Relaxed surfaces of Mo2Zr2AsC3 (P63/mmc)

Miller indices refer to the conventional cell with roughly a = 3.2 Å, c = 22.5 Å. A slab's termination, or an adsorbate's site, needn't be the most stable one. Unless it was free, the lattice is the bulk crystal's, which may come from another functional.

A (0001) slab with As beyond the crystal's formula (3 As, 6 C, 4 Mo and 4 Zr atoms), relaxed in PBEsol:
17
Lattice="3.2079 0 0 -1.6039 2.7781 0 0 0 37.8757" pbc="T T F"
As 1.604 0.926 7.469
Mo 0 0 9.353
C 0 1.852 10.443
Zr 1.604 0.926 11.853
C 0 0 13.22
Zr 0 1.852 14.584
C 1.604 0.926 15.992
Mo 0 0 17.077
As 0 1.852 18.938
Mo 0 0 20.799
C 1.604 0.926 21.884
Zr 0 1.852 23.292
C 0 0 24.656
Zr 1.604 0.926 26.022
C 0 1.852 27.433
Mo 0 0 28.523
As 1.604 0.926 30.407

A (0001) slab (4 As, 12 C, 8 Mo and 8 Zr atoms), relaxed in PBEsol:
32
Lattice="3.2079 0 0 0 5.5562 0 0 0 37.8757" pbc="T T F"
As 1.604 4.516 7.532
Mo 1.604 2.871 9.441
Mo 0 5.473 9.368
C 1.604 0.924 10.378
C 0 3.724 10.461
Zr 0 1.857 11.846
Zr 1.604 4.649 11.884
C 0 0.015 13.215
C 1.604 2.78 13.219
Zr 1.604 0.934 14.571
Zr 0 3.709 14.572
C 0 1.859 15.991
C 1.604 4.638 15.995
Mo 0 0.004 17.059
Mo 1.604 2.785 17.061
As 1.604 0.933 18.938
As 0 3.711 18.937
Mo 0 0.007 20.815
Mo 1.604 2.782 20.816
C 0 1.86 21.88
C 1.604 4.637 21.885
Zr 1.604 0.931 23.304
Zr 0 3.712 23.305
C 0 0.002 24.656
C 1.604 2.793 24.661
Zr 0 1.871 25.991
Zr 1.604 4.636 26.03
C 1.604 0.946 27.415
C 0 3.702 27.497
Mo 0 0.093 28.434
Mo 1.604 2.695 28.507
As 0 1.738 30.344
